Relaxed structures from a DFT study of O on N's site at the threading mixed (a+c) dislocation in AlN (P63mc)

They can include metastable forms and reference structures, such as a clean host or a free molecule. Learned potentials proposed many of the starting structures, and made any amorphous part.

The defect in the dipole's cell (Al336N335O, charge +1), relaxed in r2SCAN:
672
Lattice="18.421 -18.8895 1.8583 18.7425 18.8895 -2.6399 0 0 9.9566" pbc="T T T"
N 22.887 11.661 -1.556
N 16.702 11.742 -1.476
Al 27.479 7.254 -1.411
N 19.824 11.7 -1.434
N 15.288 14.504 -1.37
Al 25.931 9.868 -1.276
N 18.452 14.421 -1.257
N 21.543 14.38 -1.291
Al 24.43 7.217 -1.082
Al 13.5 9.935 -1.144
Al 26.067 4.589 -1.038
Al 15.114 7.199 -0.997
Al 22.869 9.879 -1.007
Al 24.453 12.529 -1.03
N 20.369 17.099 -0.985
N 17.281 17.154 -0.975
Al 18.26 7.213 -0.885
Al 21.366 7.205 -0.912
Al 16.653 9.918 -0.943
Al 19.783 9.897 -0.897
Al 15.136 12.651 -0.936
Al 16.84 4.512 -0.796
Al 19.963 4.517 -0.766
Al 23.039 4.523 -0.837
Al 18.293 12.6 -0.802
Al 21.397 12.573 -0.832
Al 24.858 1.853 -0.66
Al 27.892 2.037 -0.732
Al 34.488 0.97 -0.641
Al 31.442 1.193 -0.606
Al 18.691 1.816 -0.574
Al 21.78 1.818 -0.594
Al 16.941 15.33 -0.609
Al 20.055 15.284 -0.586
Al 29.562 -0.475 -0.486
Al 23.599 -0.879 -0.367
Al 26.662 -0.796 -0.366
N 31.837 4.644 -0.322
Al 18.887 18.007 -0.282
Al 25.464 -3.565 -0.089
Al 9.438 0.451 -0.075
Al 33.402 3.689 -0.09
N 30.39 -4.293 0.002
Al 6.544 0.776 0.05
N 7.091 4.412 -0.015
Al 28.658 -3.482 0.142
Al 3.484 0.865 0.056
Al 27.194 -6.254 0.203
Al 13.182 -3.681 0.23
N 28.979 4.645 0.34
N 8.837 7.098 0.309
Al 5.425 3.535 0.386
N 10.375 4.266 0.482
N 27.434 7.258 0.466
N 10.41 9.915 0.47
Al 30.36 -6.142 0.564
N 8.714 -4.661 0.623
Al 8.618 3.43 0.601
N 25.893 9.888 0.607
Al 11.767 -6.365 0.702
Al 7.195 6.204 0.704
N 11.968 7.112 0.66
N 7.167 -7.268 0.782
Al 30.536 3.859 0.756
N 26.056 4.561 0.842
N 24.413 7.215 0.805
N 13.522 9.941 0.773
N 32.612 -1.59 0.899
Al 29.012 6.418 0.883
N 15.129 7.189 0.916
N 22.846 9.892 0.885
N 24.404 12.565 0.857
Al 10.255 -9.009 0.971
Al 10.269 -3.867 0.989
N 13.684 4.407 0.967
Al 10.364 6.119 1.048
N 18.271 7.207 1.019
N 21.366 7.201 0.984
Al 27.467 9.02 1.034
N 16.663 9.923 0.964
N 19.776 9.906 1.002
N 15.152 12.67 0.973
Al 32.22 -3.421 1.099
N 27.95 1.953 1.141
N 16.862 4.491 1.112
N 19.983 4.504 1.134
N 23.051 4.508 1.056
N 18.28 12.621 1.1
N 21.365 12.599 1.064
Al 8.74 -6.407 1.194
N 5.811 -4.571 1.156
N 24.891 1.823 1.243
Al 11.94 8.966 1.205
N 34.483 1.032 1.266
N 31.431 1.362 1.269
N 12.506 1.607 1.329
N 15.616 1.758 1.316
N 18.716 1.797 1.329
N 21.808 1.8 1.309
Al 25.978 6.354 1.309
N 20.004 15.32 1.315
N 16.899 15.357 1.295
N 29.549 -0.535 1.378
Al 27.61 3.742 1.406
Al 13.559 6.253 1.422
Al 24.404 8.992 1.366
Al 13.52 11.774 1.369
N 7.786 -1.966 1.492
N 20.539 -0.91 1.541
N 23.621 -0.901 1.534
N 26.675 -0.833 1.528
Al 12.166 3.434 1.543
Al 22.926 6.309 1.546
Al 15.078 9.017 1.463
Al 22.903 11.657 1.532
N 4.711 -1.834 1.596
N 11.32 -1.335 1.629
N 14.359 -0.999 1.634
N 17.451 -0.922 1.572
Al 34.246 -0.808 1.602
Al 16.717 6.31 1.599
Al 19.84 6.31 1.636
Al 18.22 9.011 1.581
Al 21.329 8.992 1.55
Al 16.69 11.722 1.593
Al 19.822 11.687 1.644
N 18.838 18.048 1.616
N 22.314 -14.39 1.709
N 19.192 -14.343 1.724
Al 7.374 -3.746 1.718
N 22.357 -3.619 1.746
Al 15.328 3.578 1.72
Al 24.614 3.634 1.651
Al 15.26 14.448 1.691
N 19.254 -3.616 1.76
N 25.489 -3.591 1.819
Al 31.313 -0.537 1.781
N 9.412 0.483 1.789
Al 18.458 3.611 1.779
Al 21.554 3.61 1.759
N 33.375 3.781 1.778
Al 18.433 14.39 1.816
Al 21.531 14.357 1.792
Al 18.829 -17.985 1.94
N 16.13 -14.281 1.88
N 20.927 -11.688 1.872
N 24.078 -11.738 1.934
N 22.551 -9.02 1.94
N 20.946 -6.318 1.882
N 24.073 -6.321 1.927
N 16.182 -3.636 1.864
N 6.552 0.817 1.939
Al 26.484 0.998 1.911
Al 29.578 1.363 1.937
N 17.826 -11.65 1.967
N 19.43 -8.994 1.959
N 17.847 -6.31 1.962
Al 4.38 -3.643 1.97
N 28.667 -3.474 2.033
Al 14.134 0.831 2.01
N 3.5 0.895 1.955
Al 17.207 0.895 1.994
Al 20.295 0.904 1.982
Al 23.386 0.917 1.953
N 16.341 -8.983 2.126
N 25.697 -9.029 2.066
N 27.223 -6.264 2.112
N 13.156 -3.76 2.097
Al 33.038 1.998 2.058
Al 17.272 17.112 2.099
Al 20.349 17.07 2.091
Al 20.723 -15.299 2.21
N 14.757 -11.618 2.238
N 14.781 -6.342 2.181
Al 19.029 -1.804 2.214
Al 22.113 -1.802 2.195
Al 25.201 -1.765 2.216
Al 28.281 -1.641 2.215
Al 11.174 0.521 2.175
Al 17.653 -15.264 2.291
Al 15.955 -1.825 2.284
Al 9.483 -1.486 2.329
Al 6.333 -1.019 2.272
Al 3.228 -0.926 2.327
N 5.446 3.571 2.293
Al 19.37 -12.583 2.447
Al 22.471 -12.619 2.424
N 13.267 -8.973 2.441
Al 20.824 -4.508 2.384
Al 23.944 -4.5 2.414
Al 12.903 -1.968 2.392
Al 20.984 -9.904 2.513
Al 19.41 -7.2 2.526
Al 22.512 -7.213 2.502
N 30.409 -6.138 2.486
Al 17.748 -4.506 2.455
N 8.63 3.434 2.491
N 30.416 3.725 2.531
Al 16.314 -12.54 2.635
Al 17.901 -9.88 2.615
Al 24.106 -9.933 2.561
Al 25.651 -7.2 2.613
N 11.716 -6.341 2.581
Al 27.119 -4.421 2.567
Al 8.187 1.59 2.646
N 7.223 6.223 2.613
N 11.722 -11.597 2.658
Al 16.348 -7.202 2.689
Al 14.723 -4.55 2.651
Al 5.103 1.741 2.651
Al 2.019 1.799 2.654
Al 27.248 -9.951 2.759
N 10.143 -3.661 2.761
Al 31.97 4.631 2.796
N 28.953 6.388 2.758
Al 14.838 -9.855 2.871
N 10.205 -8.993 2.851
Al 28.802 -7.127 2.877
N 27.42 8.996 2.917
Al 13.286 -12.491 3.023
Al 13.298 -7.204 3.004
N 32.166 -3.434 2.98
Al 7.097 4.372 3.048
N 10.42 6.122 2.97
N 8.686 -6.359 3.072
Al 11.703 -4.55 3.096
Al 30.438 -4.312 3.088
N 11.975 8.957 3.121
N 25.93 6.317 3.195
Al 11.789 -9.846 3.258
N 27.525 3.667 3.272
N 13.587 6.239 3.333
N 24.368 8.973 3.255
N 13.544 11.786 3.286
Al 10.261 -7.24 3.442
N 12.146 3.446 3.435
Al 29.064 4.654 3.422
N 22.891 6.282 3.44
Al 8.808 7.083 3.369
N 15.095 9.016 3.374
N 21.311 8.984 3.446
N 22.887 11.661 3.422
N 34.208 -0.769 3.496
N 24.558 3.592 3.543
N 16.714 6.297 3.505
N 19.818 6.293 3.536
N 18.219 9.011 3.484
Al 10.382 9.904 3.532
N 16.702 11.743 3.502
N 19.824 11.7 3.544
N 7.275 -3.663 3.584
N 31.3 -0.542 3.649
N 15.307 3.558 3.626
Al 10.424 4.293 3.569
Al 27.476 7.259 3.564
N 15.286 14.506 3.608
Al 8.831 -4.62 3.74
N 18.426 3.585 3.683
N 21.511 3.578 3.658
Al 11.95 7.12 3.72
Al 25.929 9.87 3.701
N 18.452 14.42 3.721
N 21.544 14.38 3.687
N 18.839 -17.95 3.841
N 26.458 0.96 3.819
N 29.541 1.296 3.826
Al 13.5 9.935 3.834
Al 7.214 -7.249 3.879
N 4.312 -3.598 3.862
N 14.108 0.797 3.906
N 17.174 0.862 3.894
N 20.257 0.871 3.884
N 23.349 0.881 3.856
N 33.007 2.05 3.942
Al 26.063 4.589 3.937
Al 24.429 7.218 3.896
Al 24.452 12.529 3.948
Al 32.636 -1.674 3.991
Al 13.661 4.448 4.028
Al 15.114 7.199 3.981
Al 16.653 9.918 4.035
Al 22.868 9.879 3.971
Al 15.135 12.652 4.042
N 20.37 17.098 3.994
N 17.281 17.15 4.003
N 20.738 -15.272 4.112
N 18.992 -1.836 4.114
N 22.083 -1.832 4.098
N 25.182 -1.798 4.121
N 28.255 -1.692 4.111
N 11.155 0.552 4.05
Al 23.038 4.523 4.142
Al 18.26 7.213 4.093
Al 21.365 7.205 4.066
Al 19.782 9.897 4.081
Al 21.397 12.573 4.146
N 17.656 -15.23 4.186
N 15.916 -1.863 4.18
N 9.427 -1.385 4.232
N 6.274 -0.966 4.175
N 3.171 -0.88 4.227
Al 27.922 2.033 4.246
Al 16.84 4.512 4.183
Al 19.963 4.518 4.212
Al 18.293 12.599 4.176
N 19.368 -12.563 4.344
N 22.483 -12.596 4.327
Al 5.824 -4.593 4.253
N 17.708 -4.533 4.349
N 20.798 -4.528 4.285
N 23.934 -4.518 4.322
N 12.885 -2.022 4.271
Al 34.483 0.972 4.338
Al 31.391 1.238 4.336
Al 24.862 1.855 4.324
N 20.98 -9.895 4.413
N 19.387 -7.207 4.423
N 22.506 -7.218 4.406
Al 29.589 -0.525 4.428
Al 12.507 1.672 4.399
Al 15.598 1.789 4.39
Al 18.692 1.817 4.405
Al 21.782 1.819 4.386
Al 16.941 15.328 4.369
Al 20.055 15.283 4.392
N 16.298 -12.513 4.521
N 17.88 -9.872 4.507
N 24.118 -9.926 4.469
N 25.663 -7.21 4.526
N 14.663 -4.584 4.535
N 27.123 -4.452 4.484
N 8.136 1.652 4.537
Al 17.363 -17.042 4.571
N 16.307 -7.212 4.578
Al 7.734 -2.041 4.59
Al 17.433 -0.896 4.649
Al 20.517 -0.891 4.618
Al 23.6 -0.879 4.612
Al 26.67 -0.801 4.607
N 1.97 1.841 4.553
N 5.059 1.787 4.551
N 27.276 -9.959 4.676
Al 4.683 -1.868 4.673
Al 11.292 -1.212 4.724
Al 14.346 -0.954 4.71
N 31.923 4.738 4.653
Al 18.886 18.005 4.696
Al 19.24 -14.373 4.805
Al 22.34 -14.419 4.783
N 14.803 -9.854 4.756
N 28.835 -7.141 4.796
Al 19.241 -3.597 4.838
Al 22.336 -3.601 4.819
N 13.25 -12.489 4.898
N 13.242 -7.229 4.888
Al 16.181 -3.607 4.949
Al 25.465 -3.569 4.887
Al 9.438 0.451 4.904
Al 33.422 3.706 4.883
Al 16.211 -14.309 4.974
Al 24.075 -11.751 5.003
Al 20.946 -11.7 4.95
Al 19.445 -8.989 5.04
Al 22.547 -9.018 5.014
Al 17.855 -6.293 5.045
Al 20.939 -6.305 4.959
Al 24.055 -6.308 5
N 11.62 -4.628 4.965
N 30.391 -4.291 4.98
Al 6.544 0.776 5.028
Al 3.484 0.865 5.034
N 7.092 4.412 4.963
Al 17.872 -11.657 5.054
N 11.742 -9.867 5.139
Al 25.677 -9.032 5.133
Al 28.652 -3.487 5.113
Al 16.375 -8.972 5.214
Al 27.193 -6.257 5.18
Al 13.182 -3.68 5.208
Al 14.828 -11.618 5.325
N 10.204 -7.27 5.322
Al 14.805 -6.316 5.275
N 28.947 4.717 5.284
N 8.837 7.097 5.287
Al 5.426 3.535 5.364
N 27.421 7.282 5.445
N 10.41 9.913 5.448
Al 13.315 -8.974 5.535
Al 30.36 -6.142 5.541
N 10.376 4.266 5.461
N 8.714 -4.66 5.601
Al 8.618 3.43 5.58
Al 30.554 4.081 5.623
N 11.968 7.112 5.638
N 25.887 9.896 5.586
Al 11.768 -6.364 5.68
Al 7.195 6.204 5.682
Al 11.787 -11.607 5.755
N 7.166 -7.267 5.76
N 26.051 4.573 5.817
N 24.409 7.219 5.783
N 13.522 9.94 5.751
N 24.402 12.568 5.836
Al 10.253 -9.007 5.946
N 32.606 -1.588 5.899
N 13.684 4.406 5.945
Al 29 6.466 5.859
N 15.13 7.188 5.894
N 16.663 9.923 5.942
N 22.844 9.894 5.863
Al 10.269 -3.866 5.966
N 23.054 4.508 6.035
Al 10.364 6.118 6.026
N 18.271 7.207 5.997
N 21.366 7.202 5.962
Al 27.461 9.037 6.014
N 19.775 9.906 5.981
N 21.364 12.6 6.043
N 15.152 12.669 5.951
N 5.81 -4.57 6.134
Al 32.213 -3.423 6.079
N 28.046 1.983 6.141
N 16.863 4.491 6.091
N 19.984 4.503 6.113
N 18.279 12.621 6.079
Al 8.739 -6.406 6.171
O 29.638 -0.849 6.241
N 34.487 1.016 6.24
N 31.383 1.311 6.249
N 24.921 1.826 6.224
Al 11.94 8.965 6.183
N 12.507 1.607 6.307
N 15.617 1.759 6.295
N 18.72 1.797 6.308
N 21.818 1.8 6.287
Al 25.973 6.364 6.286
Al 24.401 8.996 6.345
Al 13.521 11.772 6.348
N 20.003 15.32 6.293
N 16.897 15.356 6.273
Al 27.611 3.777 6.364
Al 13.56 6.252 6.4
Al 15.078 9.016 6.442
N 17.31 -17 6.469
N 7.786 -1.966 6.47
N 20.546 -0.909 6.52
N 23.639 -0.897 6.512
N 26.735 -0.826 6.505
Al 12.167 3.434 6.522
Al 22.926 6.309 6.524
Al 21.328 8.992 6.529
Al 22.902 11.659 6.511
N 4.711 -1.834 6.574
N 11.321 -1.333 6.607
N 14.361 -0.998 6.612
N 17.453 -0.921 6.55
Al 34.244 -0.817 6.584
Al 24.619 3.636 6.63
Al 16.718 6.31 6.578
Al 19.84 6.31 6.614
Al 18.22 9.011 6.56
Al 16.69 11.722 6.572
Al 19.822 11.688 6.623
N 18.832 18.048 6.594
N 22.316 -14.39 6.688
N 19.199 -14.341 6.702
Al 7.374 -3.746 6.697
N 19.257 -3.614 6.738
N 22.361 -3.616 6.724
Al 15.329 3.578 6.698
Al 21.557 3.61 6.737
Al 15.259 14.447 6.67
N 16.183 -3.634 6.842
N 25.498 -3.585 6.796
Al 31.287 -0.517 6.751
N 9.413 0.483 6.767
Al 18.459 3.611 6.758
N 33.367 3.752 6.753
Al 18.432 14.39 6.795
Al 21.53 14.358 6.77
Al 18.828 -17.985 6.918
N 16.151 -14.271 6.86
N 20.93 -11.687 6.851
N 24.079 -11.738 6.912
N 17.836 -11.644 6.946
N 19.434 -8.991 6.937
N 22.553 -9.019 6.918
N 17.851 -6.306 6.94
N 20.948 -6.316 6.86
N 24.075 -6.318 6.906
Al 4.38 -3.643 6.949
N 6.552 0.817 6.917
N 3.5 0.895 6.933
Al 23.404 0.921 6.93
Al 26.544 1.015 6.877
N 25.697 -9.03 7.045
N 28.669 -3.5 7.015
Al 14.135 0.831 6.989
Al 17.21 0.896 6.972
Al 20.301 0.905 6.96
Al 33.037 1.964 7.008
N 16.35 -8.972 7.103
N 27.222 -6.269 7.091
N 13.157 -3.758 7.075
Al 29.753 1.924 7.074
Al 17.264 17.112 7.078
Al 20.346 17.07 7.069
Al 20.727 -15.3 7.188
N 14.784 -11.586 7.21
N 14.784 -6.338 7.159
Al 19.033 -1.802 7.192
Al 22.124 -1.798 7.173
Al 25.225 -1.754 7.189
Al 28.292 -1.687 7.204
Al 11.174 0.521 7.153
Al 17.662 -15.263 7.269
Al 15.957 -1.824 7.262
Al 9.483 -1.486 7.307
Al 6.333 -1.019 7.251
Al 3.228 -0.926 7.305
N 5.445 3.571 7.271
Al 19.374 -12.582 7.426
Al 22.473 -12.619 7.403
N 13.273 -8.964 7.419
Al 17.75 -4.503 7.433
Al 20.826 -4.505 7.362
Al 23.948 -4.494 7.391
Al 12.904 -1.967 7.37
N 30.391 3.708 7.385
Al 20.986 -9.902 7.491
Al 24.107 -9.933 7.54
Al 19.412 -7.197 7.504
Al 22.513 -7.211 7.48
N 30.409 -6.144 7.463
Al 27.116 -4.432 7.55
N 8.63 3.434 7.469
Al 16.323 -12.532 7.611
N 11.732 -11.579 7.639
Al 17.905 -9.876 7.593
Al 25.65 -7.202 7.592
N 11.717 -6.338 7.559
Al 14.724 -4.547 7.629
Al 8.187 1.59 7.625
Al 5.103 1.741 7.63
Al 2.019 1.798 7.632
N 7.223 6.224 7.592
Al 27.248 -9.952 7.738
Al 16.352 -7.195 7.668
N 10.143 -3.658 7.739
N 28.96 6.372 7.739
Al 14.85 -9.836 7.85
N 10.204 -8.985 7.828
Al 31.974 4.586 7.777
Al 28.802 -7.13 7.856
N 10.42 6.122 7.948
N 27.423 8.992 7.897
Al 13.322 -12.428 8.004
Al 13.3 -7.197 7.982
N 32.161 -3.442 7.959
Al 7.096 4.372 8.026
N 8.685 -6.356 8.051
Al 11.704 -4.547 8.074
Al 30.435 -4.322 8.069
N 11.974 8.957 8.1
Al 11.791 -9.829 8.235
N 27.537 3.678 8.238
N 25.932 6.317 8.173
N 24.369 8.973 8.233
N 13.587 6.239 8.311
Al 8.808 7.083 8.348
N 13.544 11.786 8.265
Al 10.261 -7.234 8.42
N 12.146 3.446 8.414
Al 29.075 4.655 8.441
N 22.891 6.282 8.419
N 15.095 9.016 8.352
N 21.311 8.984 8.425
N 34.194 -0.773 8.476
N 24.563 3.593 8.521
Al 10.424 4.293 8.547
N 16.714 6.297 8.483
N 19.819 6.293 8.514
N 18.219 9.011 8.463
Al 10.382 9.904 8.51
N 7.274 -3.662 8.563
N 31.246 -0.557 8.603
N 15.307 3.558 8.605
N 21.513 3.578 8.636
Al 8.83 -4.617 8.719
N 18.426 3.585 8.662
Al 11.95 7.12 8.698
N 18.84 -17.953 8.819
N 4.311 -3.597 8.841
N 23.347 0.88 8.831
N 26.454 0.958 8.777
N 29.58 1.378 8.839
Al 7.211 -7.243 8.858
Al 32.607 -1.68 8.946
N 14.108 0.797 8.884
N 17.174 0.862 8.872
N 20.256 0.871 8.861
N 33.013 2.031 8.892
N 11.155 0.552 9.029
Al 13.661 4.448 9.006
N 20.737 -15.272 9.091
N 18.991 -1.837 9.092
N 22.083 -1.833 9.074
N 25.182 -1.796 9.09
N 28.264 -1.668 9.077
N 17.654 -15.235 9.165
Al 5.823 -4.591 9.232
N 12.884 -2.022 9.249
N 15.915 -1.864 9.158
N 9.426 -1.384 9.211
N 6.273 -0.965 9.153
N 3.169 -0.88 9.206
N 19.366 -12.565 9.323
N 22.482 -12.596 9.306
N 17.707 -4.535 9.327
N 20.798 -4.528 9.263
N 23.935 -4.517 9.299
N 20.978 -9.895 9.391
N 24.117 -9.926 9.448
N 19.386 -7.209 9.401
N 22.506 -7.218 9.384
Al 12.507 1.672 9.377
Al 15.598 1.789 9.369
Al 17.363 -17.047 9.548
N 16.29 -12.524 9.499
N 17.877 -9.875 9.486
N 25.663 -7.209 9.505
N 14.663 -4.586 9.513
N 27.125 -4.446 9.465
N 8.136 1.652 9.516
N 1.969 1.841 9.531
N 5.059 1.787 9.529
N 16.305 -7.217 9.557
Al 7.734 -2.04 9.569
Al 17.433 -0.897 9.627
Al 20.516 -0.892 9.596
N 27.276 -9.958 9.654
N 14.798 -9.868 9.738
Al 4.682 -1.867 9.652
Al 11.292 -1.212 9.702
Al 14.345 -0.955 9.688
Al 19.237 -14.375 9.784
Al 22.339 -14.419 9.762
N 28.835 -7.14 9.774
Al 19.24 -3.598 9.816
Al 22.336 -3.601 9.797
Al 16.202 -14.321 9.95
N 13.239 -12.525 9.884
Al 20.944 -11.7 9.928
N 13.241 -7.232 9.867
Al 20.938 -6.305 9.937
N 11.62 -4.629 9.943
Al 16.18 -3.608 9.928
Al 24.074 -11.751 9.981
Al 17.866 -11.663 10.032
Al 19.442 -8.991 10.018
Al 22.546 -9.018 9.992
Al 17.853 -6.296 10.024
Al 24.054 -6.307 9.978
N 11.742 -9.873 10.116
Al 25.677 -9.031 10.112
Al 16.371 -8.978 10.195
Al 14.821 -11.635 10.314
N 10.204 -7.273 10.3
Al 14.804 -6.318 10.254
Al 13.313 -8.977 10.515
Al 11.789 -11.612 10.739
N 17.311 -17.002 11.445
